Relaxed surfaces of NbRe2N2 (P63/mmc)

Miller indices refer to the conventional cell with roughly a = 2.9 Å, c = 15.4 Å. A slab's termination, or an adsorbate's site, needn't be the most stable one. Unless it was free, the lattice is the bulk crystal's, which may come from another functional.

A (0001) slab with N2Re2 beyond the crystal's formula (N6Nb2Re6), relaxed in r2SCAN:
14
Lattice="2.8891 0 0 -1.4446 2.5021 0 0 0 35.1197" pbc="T T F"
N 1.445 0.834 7.661
Re 0 1.668 8.723
Re 1.445 0.834 10.825
N 0 1.668 12.284
Nb 1.445 0.834 13.69
N 0 1.668 15.138
Re 1.445 0.834 16.545
Re 0 1.668 18.575
N 1.445 0.834 19.982
Nb 0 1.668 21.43
N 1.445 0.834 22.836
Re 0 1.668 24.295
Re 1.445 0.834 26.397
N 0 1.668 27.458

A (0001) slab with N2 beyond the crystal's formula (N10Nb4Re8), relaxed in r2SCAN:
22
Lattice="2.8891 0 0 0 5.0041 0 0 0 33.1138" pbc="T T F"
N 1.445 1.992 7.742
Nb 0 1.786 8.893
N 1.445 0.708 10.384
N 0 3.179 10.381
Re 1.445 4.028 11.595
Re 0 1.526 11.691
Re 1.445 0.681 13.708
Re 0 3.205 13.686
N 0 1.528 15.131
N 1.445 4.027 15.139
Nb 1.445 0.692 16.561
Nb 0 3.194 16.552
N 0 1.525 17.975
N 1.445 4.03 17.982
Re 1.445 0.702 19.428
Re 0 3.183 19.406
Re 1.445 4.028 21.423
Re 0 1.525 21.518
N 1.445 0.677 22.732
N 0 3.21 22.73
Nb 1.445 4.288 24.221
N 0 4.494 25.372

A (0001) slab with N2Re4 beyond the crystal's formula (N10Nb4Re12), relaxed in r2SCAN:
26
Lattice="2.8891 0 0 0 5.0041 0 0 0 35.1197" pbc="T T F"
N 1.445 4.292 7.756
Re 0 3.325 8.749
Re 1.445 0.902 8.823
Re 0 1.682 10.839
Re 1.445 4.178 10.829
N 0 3.333 12.219
N 1.445 0.831 12.31
Nb 0 1.67 13.697
Nb 1.445 4.177 13.687
N 1.445 0.836 15.134
N 0 3.347 15.13
Re 1.445 4.173 16.544
Re 0 1.67 16.552
Re 1.445 0.831 18.575
Re 0 3.334 18.568
N 0 1.657 19.99
N 1.445 4.168 19.986
Nb 1.445 0.827 21.433
Nb 0 3.334 21.422
N 1.445 4.173 22.81
N 0 1.672 22.901
Re 1.445 0.826 24.29
Re 0 3.322 24.281
Re 1.445 4.102 26.296
Re 0 1.679 26.371
N 1.445 0.712 27.364
